Relaxed point defects in GaSc2Cu3O6 (P6322)

Each is one defect in a periodic cell, named by the atoms that it adds and removes. Nearby atoms may have rearranged, and its site needn't be the most stable one. Unless it was free, the lattice is the bulk crystal's, which may come from another functional.

Sc in place of one O atom (Cu24Ga8O47Sc17, charge -3, atomic moments summing to 1.5 μB), loosely relaxed in r2SCAN:
96
Lattice="10.8665 0 0 5.4333 9.4107 0 0 0 11.368" pbc="T T T"
Cu 8.995 0.014 0.04
Cu 6.414 1.281 0.024
Cu 3.392 3.01 0.027
Cu 6.305 4.721 0.008
Cu 9.096 6.336 0.01
Cu 14.383 6.252 0.012
Cu 11.856 8.053 0.025
Cu 9.924 9.404 0.001
Cu 9.231 3.165 0.054
Cu 11.723 4.655 0.06
Cu 11.685 2.19 0.383
O 8.746 9.356 1.561
O 6.341 7.993 1.658
O 3.692 3.257 1.846
O 6.298 4.672 1.826
O 14.342 6.33 1.825
O 8.975 6.407 1.838
O 6.349 1.799 1.865
O 9.011 3.274 1.883
O 11.705 4.76 1.925
O 11.901 7.772 1.896
O 14.434 9.384 1.894
Ga 10.895 3.002 2.523
Sc 5.435 0.053 2.556
Sc 2.686 1.64 2.729
Sc 5.377 6.335 2.699
Ga 8.102 7.918 2.798
Sc 8.12 1.638 2.9
Ga 5.406 3.191 2.857
Ga 13.547 7.872 2.892
Sc 13.53 4.739 2.978
Sc 8.135 4.781 2.967
Sc 10.816 6.328 2.954
Sc 10.765 0.022 3.239
O 1.894 0.027 3.739
O 4.521 1.631 3.796
O 9.946 1.8 3.847
O 7.179 6.502 3.815
O 9.826 8.017 3.796
O 12.583 3.098 3.869
O 7.096 3.225 3.909
O 4.59 4.696 3.862
O 12.688 6.38 3.935
O 15.225 7.71 3.853
O 12.644 9.388 3.866
O 9.905 4.803 3.976
Cu 1.472 0.056 5.642
Cu 7.195 0.023 5.715
Cu 10.201 1.296 5.732
Cu 4.518 1.494 5.673
Cu 12.512 2.96 5.719
Cu 7.141 3.157 5.709
Cu 4.645 4.703 5.684
Cu 12.612 6.315 5.725
Cu 7.095 6.461 5.655
Cu 9.98 7.971 5.658
Cu 4.794 8.271 5.698
Cu 10.044 4.728 5.778
O 1.985 0.058 7.506
O 7.301 3.094 7.504
O 4.585 4.736 7.508
O 12.629 6.241 7.518
O 7.147 6.264 7.49
O 4.545 7.634 7.547
O 10.068 7.803 7.519
O 7.286 0.064 7.563
O 4.476 1.474 7.558
O 9.888 1.722 7.623
O 1.773 2.975 7.583
O 10.074 4.734 7.611
Sc 5.437 9.399 8.213
Sc 8.188 7.811 8.41
Ga 2.728 1.525 8.531
Ga 8.185 1.572 8.53
Sc 5.448 3.096 8.514
Sc 2.709 4.653 8.471
Sc 8.194 4.686 8.507
Ga 5.437 6.248 8.541
Ga 10.905 6.256 8.53
Sc 13.62 7.832 8.547
Sc 10.909 9.391 8.84
Sc 10.895 3.065 8.915
O 6.521 1.673 9.521
O 3.578 3.01 9.537
O 6.306 4.786 9.547
O 9.156 6.289 9.546
O 11.824 7.657 9.534
O 9.064 0.056 9.554
O 8.937 3.116 9.604
O 11.819 4.826 9.579
O 3.708 6.188 9.568
O 6.354 7.835 9.596
O 1.023 1.322 9.698
O 8.834 9.383 9.71
Sc 7.309 9.324 11.246
Cu 5.807 7.176 11.34

Sc in place of one O atom (Cu24Ga8O47Sc17, charge +2, atomic moments summing to 0.7 μB), loosely relaxed in r2SCAN:
96
Lattice="10.8665 0 0 5.4333 9.4107 0 0 0 11.368" pbc="T T T"
Cu 6.45 1.582 0.039
Cu 4.502 2.977 0.022
Cu 6.336 4.642 0.034
Cu 8.968 9.377 0.02
Cu 6.253 8.115 0.094
Cu 14.604 9.398 0.086
Cu 11.355 1.205 0.576
O 3.232 3.067 1.465
O 11.803 4.627 1.537
O 9.027 3.058 1.814
O 8.94 6.284 1.816
O 14.444 6.291 1.824
O 11.839 7.842 1.816
O 8.997 9.257 1.846
O 6.276 1.594 1.867
O 6.297 4.521 1.86
O 6.401 7.725 1.917
O 14.398 9.24 1.919
Ga 10.88 2.955 2.609
Sc 10.843 6.197 2.73
Sc 2.699 1.508 2.798
Sc 13.542 4.639 2.813
Sc 8.161 1.475 2.91
Sc 8.188 4.643 2.919
Sc 5.418 6.179 2.857
Ga 8.114 7.779 2.883
Ga 13.546 7.753 2.872
Sc 10.839 9.335 2.898
Ga 5.558 3.064 2.961
Sc 5.373 9.247 2.964
O 10.103 4.524 3.749
O 4.502 1.657 3.815
O 12.575 3.056 3.775
O 4.519 4.472 3.802
O 12.658 6.254 3.814
O 9.858 7.739 3.837
O 10.029 1.554 3.859
O 7.207 3.067 3.94
O 7.271 6.266 3.903
O 15.266 7.702 3.942
O 7.265 9.342 3.882
O 12.675 9.254 3.905
Cu 1.751 3.028 5.633
Cu 10.156 4.67 5.612
Cu 1.768 0.111 5.738
Cu 10.043 1.552 5.715
Cu 4.417 1.72 5.685
Cu 4.597 4.596 5.66
Cu 7.194 6.289 5.721
Cu 12.559 6.281 5.652
Cu 9.943 7.754 5.661
Cu 12.732 9.397 5.719
Cu 7.204 3.082 5.758
Cu 4.533 7.83 5.776
O 7.298 0.134 7.536
O 4.431 1.662 7.542
O 1.881 3.086 7.488
O 4.623 4.808 7.499
O 10.054 4.838 7.479
O 7.168 6.316 7.543
O 12.576 6.329 7.496
O 9.994 7.84 7.487
O 1.785 0.18 7.603
O 9.935 1.55 7.57
O 7.284 3.098 7.571
O 4.636 7.867 7.612
Sc 10.874 3.178 8.442
Sc 13.617 4.78 8.385
Sc 5.434 0.054 8.511
Ga 8.177 1.609 8.545
Sc 8.169 4.753 8.524
Ga 10.861 6.358 8.461
Sc 8.138 7.913 8.505
Sc 13.622 7.911 8.526
Ga 2.722 1.622 8.559
Sc 5.448 3.193 8.589
Ga 5.46 6.335 8.573
Sc 10.898 0.079 8.844
O 9.052 3.114 9.538
O 3.707 6.292 9.537
O 9.179 6.322 9.537
O 11.729 7.803 9.533
O 3.587 0.137 9.565
O 8.96 0.116 9.615
O 6.437 1.594 9.58
O 11.858 4.689 9.643
O 6.331 4.83 9.585
O 6.365 7.785 9.621
O 3.496 3.175 9.683
O 11.922 1.837 9.807
Sc 12.709 3.318 11.207
Cu 11.26 5.528 11.286
Cu 9.023 3.041 11.36
Cu 14.517 6.344 11.365
Cu 9 6.379 11.361
Cu 11.789 7.899 11.359

Sc in place of one O atom (Cu24Ga8O47Sc17, charge +4, atomic moments summing to 0.6 μB), loosely relaxed in r2SCAN:
96
Lattice="10.8665 0 0 5.4333 9.4107 0 0 0 11.368" pbc="T T T"
Cu 3.596 0.043 0.026
Cu 3.626 3 0.034
Cu 8.795 3.944 0.027
Cu 6.353 4.726 0.018
Cu 11.731 4.673 0.04
Cu 3.626 6.239 0.036
Cu 9.069 6.381 0.034
Cu 11.793 7.713 0.035
Cu 6.42 7.85 0.012
Cu 14.032 8.611 0.097
Cu 1.594 1.502 0.161
O 9.361 0.36 1.449
O 9.234 3.178 1.734
O 6.365 1.641 1.804
O 6.34 4.646 1.837
O 6.465 7.836 1.839
O 9.102 9.329 1.849
O 3.769 3.124 1.852
O 11.756 4.621 1.867
O 14.454 6.332 1.863
O 9.05 6.375 1.856
O 11.935 7.795 1.856
Sc 8.223 1.602 2.786
Ga 5.514 3.141 2.84
Sc 5.456 9.36 2.849
Sc 10.962 9.398 2.844
Sc 2.883 1.546 2.943
Ga 10.853 3.259 2.937
Sc 2.759 4.654 2.883
Sc 8.172 4.741 2.892
Sc 5.476 6.253 2.871
Sc 10.872 6.278 2.902
Ga 8.189 7.861 2.868
Ga 13.557 7.683 2.988
O 10.118 1.669 3.775
O 12.584 3.043 3.824
O 7.243 3.125 3.842
O 15.31 7.885 3.819
O 12.899 9.321 3.777
O 7.292 9.382 3.843
O 4.694 1.628 3.862
O 4.619 4.608 3.878
O 9.999 4.664 3.919
O 12.723 6.256 3.939
O 7.312 6.373 3.883
O 9.925 7.876 3.884
Cu 9.999 1.627 5.649
Cu 12.883 9.377 5.646
Cu 1.829 0.1 5.695
Cu 4.59 1.628 5.678
Cu 1.731 2.938 5.694
Cu 7.28 3.104 5.68
Cu 4.629 4.686 5.713
Cu 9.99 4.712 5.749
Cu 7.229 6.319 5.712
Cu 9.964 7.78 5.714
Cu 15.344 7.847 5.684
Cu 12.643 6.29 5.763
O 7.323 0.032 7.495
O 4.517 1.568 7.494
O 9.848 1.573 7.509
O 7.308 3.073 7.521
O 4.566 4.768 7.545
O 7.154 6.28 7.541
O 9.998 7.747 7.543
O 4.543 7.766 7.527
O 1.845 0.137 7.556
O 1.839 2.977 7.559
O 9.993 4.767 7.574
O 12.587 6.26 7.582
Ga 2.842 1.558 8.441
Ga 8.108 1.552 8.441
Sc 10.872 3.14 8.511
Sc 8.133 4.721 8.521
Ga 5.43 6.271 8.549
Sc 5.428 9.391 8.471
Sc 10.884 9.384 8.506
Sc 5.451 3.143 8.554
Sc 2.714 4.686 8.551
Ga 10.86 6.264 8.582
Sc 8.146 7.841 8.551
Sc 13.576 7.815 8.563
O 6.448 1.545 9.533
O 3.575 0.105 9.558
O 3.559 3.006 9.568
O 11.724 4.747 9.584
O 6.301 4.779 9.572
O 3.711 6.241 9.584
O 9.127 6.283 9.586
O 6.281 7.793 9.555
O 11.715 7.764 9.587
O 9.026 0.126 9.696
O 9.031 3.005 9.698
O 11.444 1.545 9.87
Sc 9.774 1.524 11.084
Cu 6.374 1.592 11.352

Sc in place of one O atom (Cu24Ga8O47Sc17, charge -2, atomic moments summing to 2.2 μB), loosely relaxed in r2SCAN:
96
Lattice="10.8665 0 0 5.4333 9.4107 0 0 0 11.368" pbc="T T T"
Cu 8.922 0.018 0.024
Cu 6.399 1.414 0.032
Cu 3.368 2.961 0.044
Cu 6.292 4.639 0.008
Cu 14.457 6.343 0.005
Cu 9.057 6.358 0.012
Cu 11.813 8.093 0.014
Cu 9.142 3.084 0.06
Cu 11.753 4.597 0.054
Cu 11.681 2.136 0.588
O 6.445 8.072 1.622
O 8.787 9.381 1.641
O 14.328 6.4 1.848
O 6.348 1.784 1.896
O 9.001 3.214 1.892
O 3.712 3.258 1.866
O 6.346 4.596 1.85
O 11.749 4.817 1.901
O 8.994 6.406 1.853
O 11.886 7.794 1.891
O 14.385 9.408 1.861
Sc 5.412 0.057 2.551
Sc 5.412 6.329 2.552
Sc 2.681 1.671 2.745
Ga 10.865 3.155 2.699
Sc 10.798 0.076 2.845
Ga 8.114 7.927 2.845
Ga 5.413 3.191 2.899
Sc 8.133 4.772 2.923
Sc 13.563 4.777 2.934
Sc 10.844 6.347 2.93
Ga 13.546 7.897 2.903
Sc 8.099 1.636 2.952
O 1.795 0.036 3.802
O 4.514 1.634 3.821
O 4.613 4.753 3.837
O 7.184 6.485 3.798
O 15.34 7.866 3.807
O 9.822 8.002 3.827
O 9.997 1.664 3.895
O 7.125 3.222 3.94
O 12.591 3.152 3.884
O 10.006 4.642 3.898
O 12.715 6.411 3.939
O 12.635 9.374 3.875
Cu 1.803 0.087 5.641
Cu 7.079 6.398 5.642
Cu 4.604 7.746 5.645
Cu 7.138 0.015 5.712
Cu 4.481 1.461 5.683
Cu 10.023 1.687 5.733
Cu 12.541 3.021 5.728
Cu 7.236 3.146 5.727
Cu 10.073 4.603 5.737
Cu 4.63 4.82 5.661
Cu 12.665 6.318 5.725
Cu 9.971 7.991 5.677
O 1.825 0.072 7.479
O 7.257 0.073 7.549
O 7.328 3.074 7.517
O 4.57 4.756 7.491
O 12.61 6.21 7.512
O 7.135 6.252 7.491
O 4.62 7.726 7.496
O 10.055 7.802 7.525
O 4.437 1.456 7.557
O 9.923 1.602 7.577
O 1.782 2.986 7.585
O 10.047 4.72 7.579
Sc 8.174 7.818 8.387
Ga 2.703 1.528 8.536
Ga 8.168 1.558 8.513
Sc 5.436 3.09 8.489
Sc 2.72 4.662 8.533
Ga 5.435 6.236 8.544
Ga 10.886 6.25 8.526
Sc 13.579 7.82 8.474
Sc 5.419 9.384 8.515
Sc 8.178 4.681 8.553
Sc 10.907 3.082 8.853
Sc 10.888 9.386 8.859
O 9.012 0.039 9.549
O 6.507 1.669 9.519
O 3.579 3.01 9.541
O 6.298 4.737 9.521
O 3.701 6.252 9.518
O 9.137 6.294 9.538
O 11.827 7.656 9.522
O 8.983 3.056 9.591
O 11.785 4.808 9.575
O 6.392 7.863 9.62
O 0.986 1.36 9.749
O 8.802 9.408 9.659
Cu 5.934 7.01 11.332
Sc 7.312 9.282 11.318
Cu 4.473 0.065 11.359

Sc in place of one Cu atom (Cu23Ga8O48Sc17, charge +1, atomic moments summing to 0.7 μB), loosely relaxed in r2SCAN:
96
Lattice="10.8665 0 0 5.4333 9.4107 0 0 0 11.368" pbc="T T T"
Cu 8.969 0.007 -0.001
Cu 6.437 1.654 0
Cu 11.64 1.928 0.019
Cu 3.593 3.046 0.021
Cu 9.115 3.052 0.005
Cu 6.285 4.735 0
Cu 11.717 4.682 0.005
O 6.316 1.678 1.818
O 11.767 1.662 1.839
O 9.158 3.137 1.829
O 11.724 4.642 1.83
O 6.293 4.659 1.822
O 9.022 6.38 1.814
O 14.462 6.374 1.822
O 11.87 7.843 1.812
O 6.44 7.874 1.795
O 8.989 9.392 1.791
O 14.443 9.36 1.827
O 3.706 3.136 1.856
Sc 5.449 0.02 2.778
Sc 10.861 0.021 2.825
Ga 5.443 3.158 2.839
Sc 8.161 4.725 2.808
Sc 13.592 4.732 2.812
Ga 13.587 7.861 2.843
Sc 8.152 1.583 2.882
Ga 10.867 3.158 2.863
Sc 5.435 6.29 2.875
Sc 10.87 6.289 2.861
Ga 8.162 7.846 2.861
Sc 2.73 1.612 2.993
O 7.3 6.362 3.845
O 9.883 7.888 3.833
O 12.703 9.345 3.849
O 4.616 1.641 3.865
O 10.022 1.656 3.866
O 7.166 3.173 3.852
O 12.583 3.188 3.882
O 4.573 4.645 3.857
O 9.998 4.646 3.86
O 12.732 6.365 3.852
O 15.312 7.87 3.852
O 7.284 9.326 3.858
Cu 4.56 1.58 5.693
Cu 9.955 1.625 5.695
Cu 7.231 3.092 5.681
Cu 12.63 3.112 5.706
Cu 4.592 4.715 5.684
Cu 10.026 4.685 5.689
Cu 7.221 6.305 5.669
Cu 12.67 6.318 5.681
Cu 4.502 7.785 5.677
Cu 9.965 7.83 5.665
Cu 7.307 9.399 5.686
Cu 12.706 9.408 5.68
O 1.865 0.073 7.514
O 7.292 0.059 7.511
O 4.466 1.538 7.521
O 9.898 1.548 7.522
O 1.864 3.04 7.529
O 7.305 3.037 7.509
O 4.581 4.758 7.513
O 10.026 4.751 7.516
O 7.166 6.236 7.494
O 12.607 6.242 7.51
O 4.591 7.747 7.503
O 10.04 7.758 7.494
Sc 8.176 7.798 8.435
Ga 8.165 1.547 8.522
Ga 2.745 1.561 8.476
Sc 5.454 3.122 8.532
Sc 10.88 3.118 8.531
Sc 2.734 4.691 8.546
Sc 8.167 4.673 8.527
Ga 5.444 6.248 8.509
Ga 10.887 6.252 8.522
Sc 13.596 7.82 8.506
Sc 5.437 9.382 8.524
Sc 10.893 9.386 8.548
O 9.023 0.053 9.538
O 6.445 1.551 9.547
O 3.595 3.034 9.546
O 9.029 3.036 9.549
O 6.31 4.769 9.542
O 3.731 6.262 9.541
O 9.151 6.258 9.511
O 6.324 7.743 9.529
O 11.75 7.74 9.54
O 3.583 0.038 9.572
O 1.031 1.511 9.595
O 11.742 4.757 9.551
Cu 9.015 6.366 11.342
Sc 2.701 0.095 11.357
Cu 3.679 6.345 11.366
Cu 6.307 7.535 11.355
Cu 11.873 7.752 11.359

Ga in place of one O atom (Cu24Ga9O47Sc16, charge +1), loosely relaxed in r2SCAN:
96
Lattice="10.8665 0 0 5.4333 9.4107 0 0 0 11.368" pbc="T T T"
Cu 1.313 1.373 0.017
Ga 11.092 2.785 1.429
O 6.239 1.617 1.803
O 9.091 3.095 1.753
O 3.715 3.165 1.81
O 6.339 4.607 1.797
O 11.818 4.663 1.768
O 9.024 6.307 1.808
O 14.475 6.388 1.81
O 11.857 7.822 1.805
O 6.427 7.885 1.821
O 9.008 9.319 1.811
O 14.476 9.331 1.817
Sc 8.092 1.535 2.774
Sc 2.758 1.592 2.795
Ga 5.445 3.135 2.826
Sc 2.781 4.747 2.84
Sc 8.179 4.676 2.845
Sc 10.877 6.24 2.807
Sc 5.477 6.252 2.763
Ga 8.151 7.835 2.816
Ga 13.574 7.832 2.83
Sc 10.856 9.375 2.839
Sc 16.243 9.35 2.934
O 1.833 -0.001 3.809
O 4.556 1.629 3.822
Ga 10.992 2.918 3.787
O 7.17 3.113 3.826
O 4.647 4.649 3.828
O 7.304 6.35 3.821
O 12.715 6.342 3.841
O 9.858 7.811 3.826
O 12.691 9.294 3.827
O 10.032 4.599 3.922
O 15.323 7.798 3.853
O 9.739 1.404 4.044
O 2.068 3.221 4.035
Cu 1.86 0.007 5.649
Cu 4.483 1.615 5.657
Cu 7.195 3.058 5.659
Cu 4.605 4.694 5.665
Cu 9.992 4.782 5.738
Cu 7.219 6.321 5.652
Cu 12.661 6.317 5.672
Cu 4.514 7.777 5.683
Cu 9.925 7.756 5.654
Cu 12.729 9.385 5.66
Cu 9.737 1.396 5.833
Cu 2.08 3.175 5.823
O 1.867 0.046 7.472
O 7.29 0.063 7.489
O 4.431 1.556 7.485
O 7.272 3.039 7.483
O 4.569 4.773 7.495
O 10.03 4.752 7.545
O 7.148 6.274 7.48
O 12.599 6.266 7.495
O 10.003 7.748 7.479
O 4.574 7.75 7.505
O 9.866 1.581 7.608
O 1.84 3.057 7.593
Ga 2.72 1.543 8.514
Ga 8.126 1.551 8.539
Sc 5.428 3.129 8.508
Sc 2.73 4.704 8.531
Sc 8.141 4.699 8.466
Ga 5.437 6.265 8.521
Ga 10.868 6.274 8.509
Sc 8.152 7.826 8.5
Sc 13.583 7.834 8.514
Sc 5.442 9.394 8.521
Sc 10.863 9.393 8.485
Sc 10.877 3.113 8.644
O 3.583 0.057 9.532
O 9.003 0.051 9.543
O 1.019 1.496 9.505
O 6.407 1.546 9.523
O 3.592 3.041 9.54
O 8.955 3.071 9.519
O 6.301 4.771 9.516
O 11.744 4.815 9.529
O 3.718 6.272 9.534
O 9.134 6.262 9.52
O 6.31 7.759 9.539
O 11.72 7.766 9.522
Cu 6.347 1.619 11.345
Cu 8.847 3.132 11.318
Cu 6.367 4.667 11.337
Cu 11.828 4.892 11.329
Cu 9.079 6.271 11.345
Cu 11.804 7.754 11.346
Cu 3.513 0.011 11.357
Cu 3.603 3.019 11.361
Cu 14.499 6.356 11.351
Cu 6.377 7.901 11.36
Cu 14.464 9.366 11.36

Ga in place of one O atom (Cu24Ga9O47Sc16, charge +3), loosely relaxed in r2SCAN:
96
Lattice="10.8665 0 0 5.4333 9.4107 0 0 0 11.368" pbc="T T T"
Cu 9.069 0.018 0.018
Cu 6.314 1.551 0.027
Cu 3.612 3.023 0.02
Cu 9.092 3.151 0.005
Cu 11.637 4.695 0.009
Cu 6.276 4.752 0.02
Cu 3.682 6.325 0.018
Cu 9.071 6.329 0.027
Cu 6.233 7.631 0.033
Cu 11.742 7.866 0.034
Ga 11.396 2.164 0.122
Cu 9.481 9.391 0.067
O 3.706 3.116 1.844
O 9.146 3.193 1.844
O 6.301 4.631 1.839
O 11.679 4.64 1.845
O 14.433 6.338 1.839
O 8.997 6.37 1.847
O 6.39 7.837 1.849
O 14.479 9.331 1.845
O 6.298 1.635 1.853
O 11.858 7.863 1.856
O 9.084 9.356 1.878
Sc 8.153 1.58 2.821
Ga 5.462 3.145 2.847
Sc 13.571 4.707 2.841
Ga 13.571 7.823 2.848
Ga 8.147 7.856 2.844
Sc 2.86 1.56 2.949
Sc 8.112 4.753 2.9
Sc 5.417 6.227 2.868
Sc 10.848 6.326 2.872
Sc 10.927 9.402 2.948
Ga 10.77 3.298 2.986
Sc 5.374 9.288 2.978
O 10.094 1.667 3.77
O 12.523 3.059 3.764
O 7.269 9.384 3.826
O 4.615 1.658 3.909
O 7.177 3.134 3.876
O 4.544 4.596 3.867
O 9.956 4.721 3.919
O 12.71 6.334 3.874
O 7.259 6.387 3.881
O 15.286 7.793 3.894
O 9.86 7.861 3.894
O 12.796 9.345 3.883
Cu 10.004 1.612 5.633
Cu 1.733 2.996 5.628
Cu 1.842 0.077 5.681
Cu 4.523 1.637 5.732
Cu 7.205 3.09 5.714
Cu 4.581 4.686 5.701
Cu 9.964 4.812 5.734
Cu 7.198 6.336 5.711
Cu 12.627 6.34 5.712
Cu 9.93 7.794 5.721
Cu 15.337 7.76 5.719
Cu 12.763 9.408 5.716
O 1.854 0.11 7.531
O 7.279 0.077 7.543
O 4.433 1.569 7.549
O 9.859 1.569 7.467
O 1.846 3.066 7.467
O 7.279 3.067 7.546
O 4.558 4.773 7.528
O 9.972 4.828 7.543
O 7.137 6.287 7.539
O 12.568 6.285 7.546
O 4.551 7.761 7.536
O 9.994 7.782 7.548
Sc 10.841 3.166 8.389
Sc 5.433 0.008 8.539
Ga 2.714 1.608 8.493
Ga 8.139 1.571 8.54
Sc 13.571 4.714 8.523
Ga 5.41 6.268 8.535
Sc 8.143 7.837 8.521
Sc 16.262 9.409 8.469
Sc 5.422 3.144 8.559
Sc 8.124 4.72 8.555
Ga 10.854 6.291 8.572
Sc 13.57 7.848 8.566
O 3.547 0.082 9.62
O 9.031 0.101 9.562
O 0.941 1.608 9.605
O 6.417 1.573 9.576
O 3.533 3.057 9.563
O 9.037 3.061 9.553
O 6.277 4.794 9.57
O 11.703 4.75 9.56
O 3.696 6.265 9.565
O 9.125 6.288 9.577
O 6.273 7.783 9.572
O 11.717 7.776 9.585
Cu 1.812 0.303 11.027

Ga in place of one O atom (Cu24Ga9O47Sc16, charge -1, atomic moments summing to 1.5 μB), loosely relaxed in r2SCAN:
96
Lattice="10.8665 0 0 5.4333 9.4107 0 0 0 11.368" pbc="T T T"
Cu 3.298 0.159 0.029
Cu 6.428 1.635 0.04
Cu 9.316 2.948 0.034
Cu 11.757 4.722 0.034
Cu 6.302 4.803 0.047
Cu 3.693 6.379 0.028
Cu 9.098 6.354 0.034
Cu 11.837 7.771 0.038
Cu 3.367 2.985 0.078
Ga 11.831 2.324 0.816
O 8.91 0.003 1.796
O 6.49 7.75 1.805
O 3.606 0 1.86
O 6.318 1.721 1.857
O 3.775 3.222 1.891
O 9.017 3.185 1.855
O 6.315 4.725 1.87
O 11.834 4.955 1.858
O 9.081 6.418 1.864
O 14.519 6.442 1.854
O 11.872 7.896 1.862
Sc 10.886 0.071 2.477
Sc 5.457 0.064 2.796
Sc 8.189 4.766 2.821
Sc 13.627 4.809 2.834
Ga 8.178 7.911 2.836
Sc 8.163 1.634 2.927
Ga 10.913 3.144 2.919
Ga 5.482 3.221 2.859
Ga 13.607 7.923 2.852
Sc 2.799 1.665 2.97
Sc 5.469 6.354 2.968
Sc 10.902 6.356 2.97
O 1.764 0.023 3.727
O 10.051 1.589 3.815
O 15.362 8.006 3.79
O 4.639 1.704 3.898
O 7.176 3.226 3.908
O 12.69 3.258 3.92
O 10.053 4.629 3.882
O 4.615 4.696 3.911
O 7.356 6.423 3.9
O 12.797 6.445 3.915
O 9.871 7.96 3.901
O 12.704 9.38 3.89
Cu 9.913 1.536 5.629
Cu 15.386 7.877 5.616
Cu 7.225 9.402 5.56
Cu 7.268 0.006 5.714
Cu 4.568 1.658 5.724
Cu 7.177 3.126 5.731
Cu 1.88 3.2 5.724
Cu 4.59 4.682 5.734
Cu 10.03 4.705 5.715
Cu 7.269 6.335 5.714
Cu 12.688 6.372 5.729
Cu 9.943 7.831 5.72
O 9.818 1.606 7.446
O 4.507 7.671 7.438
O 7.353 9.381 7.377
O 7.253 0.051 7.542
O 4.456 1.559 7.549
O 1.861 3.074 7.528
O 9.998 4.749 7.544
O 7.157 6.23 7.533
O 12.59 6.266 7.546
O 10.006 7.746 7.548
O 7.239 3.045 7.559
O 4.572 4.732 7.564
Sc 5.417 9.383 8.219
Ga 2.705 1.532 8.469
Ga 8.137 1.551 8.524
Ga 5.421 6.245 8.523
Ga 10.861 6.248 8.538
Sc 5.413 3.117 8.649
Sc 10.874 3.085 8.618
Sc 2.705 4.681 8.561
Sc 8.15 4.668 8.559
Sc 8.139 7.814 8.553
Sc 13.575 7.826 8.578
Sc 10.849 9.384 8.588
O 0.967 1.41 9.3
O 3.53 0.061 9.544
O 9.065 0.063 9.469
O 6.248 7.767 9.488
O 6.433 1.53 9.588
O 3.536 3.025 9.581
O 9.005 3.022 9.555
O 6.298 4.782 9.589
O 11.722 4.781 9.552
O 3.712 6.26 9.567
O 9.135 6.251 9.572
O 11.722 7.744 9.581
Cu 0.619 0.489 11.012
Cu 9.041 0.063 11.321
Cu 6.397 7.591 11.335

Ga in place of one O atom (Cu24Ga9O47Sc16, charge -3), loosely relaxed in r2SCAN:
96
Lattice="10.8665 0 0 5.4333 9.4107 0 0 0 11.368" pbc="T T T"
Cu 9.766 2.733 0.006
Cu 11.762 4.559 0.031
Cu 6.282 4.842 0.049
Cu 9.097 6.319 0.035
Cu 14.541 6.378 0.029
Cu 11.922 7.782 0.049
Cu 2.703 0.449 0.147
Cu 6.418 1.61 0.057
Cu 3.334 3.001 0.074
Ga 11.976 2.227 0.775
O 8.997 3.179 1.813
O 6.534 7.745 1.798
O 9.154 9.346 1.834
O 14.344 9.375 1.806
O 6.34 1.699 1.87
O 3.887 3.283 1.898
O 6.366 4.722 1.872
O 11.896 4.93 1.886
O 9.125 6.393 1.862
O 14.552 6.433 1.862
O 11.918 7.881 1.88
Sc 0.061 0.078 2.438
Sc 5.492 0.048 2.844
Sc 2.855 1.643 2.795
Sc 8.243 4.734 2.809
Ga 8.235 7.907 2.825
Sc 8.206 1.637 2.876
Ga 10.996 3.097 2.868
Ga 5.525 3.22 2.888
Sc 2.808 4.784 2.858
Sc 10.951 6.323 2.944
Sc 5.522 6.35 2.944
Ga 13.642 7.915 2.884
O 1.821 0.03 3.685
O 10.074 1.574 3.813
O 15.41 7.996 3.787
O 4.654 1.695 3.899
O 1.904 3.209 3.918
O 7.215 3.211 3.913
O 10.112 4.585 3.875
O 4.68 4.72 3.939
O 7.402 6.42 3.896
O 12.839 6.439 3.928
O 9.919 7.917 3.924
O 12.751 9.382 3.921
Cu 7.267 9.404 5.52
Cu 9.902 1.577 5.634
Cu 15.396 7.867 5.606
Cu 7.259 0.014 5.739
Cu 4.549 1.655 5.726
Cu 7.168 3.122 5.732
Cu 1.873 3.156 5.728
Cu 10.066 4.648 5.717
Cu 4.626 4.701 5.748
Cu 7.277 6.357 5.71
Cu 12.686 6.406 5.73
Cu 9.947 7.829 5.742
O 7.349 9.365 7.342
O 4.461 7.672 7.422
O 9.776 1.643 7.458
O 1.805 3.067 7.54
O 7.139 6.256 7.527
O 12.56 6.312 7.533
O 7.202 0.07 7.564
O 4.434 1.567 7.557
O 7.18 3.057 7.554
O 9.985 4.74 7.551
O 4.559 4.75 7.565
O 9.972 7.76 7.571
Sc 16.261 9.401 8.132
Ga 2.685 1.533 8.479
Ga 8.099 1.578 8.531
Sc 8.134 4.673 8.535
Sc 13.532 4.689 8.517
Ga 5.397 6.261 8.52
Ga 10.831 6.259 8.535
Sc 8.107 7.846 8.612
Sc 13.542 7.841 8.596
Sc 10.789 9.401 8.641
Sc 5.378 3.141 8.692
Sc 10.829 3.093 8.814
O 0.939 1.36 9.248
O 9.03 0.073 9.46
O 3.514 3.065 9.548
O 11.729 4.854 9.53
O 6.195 7.788 9.454
O 3.49 0.076 9.6
O 6.393 1.54 9.608
O 8.885 3.056 9.582
O 6.277 4.815 9.587
O 3.683 6.267 9.561
O 9.103 6.255 9.576
O 11.693 7.764 9.595
Cu 11.133 0.564 10.949
Cu 6.4 7.703 11.315
Cu 14.288 9.409 11.321
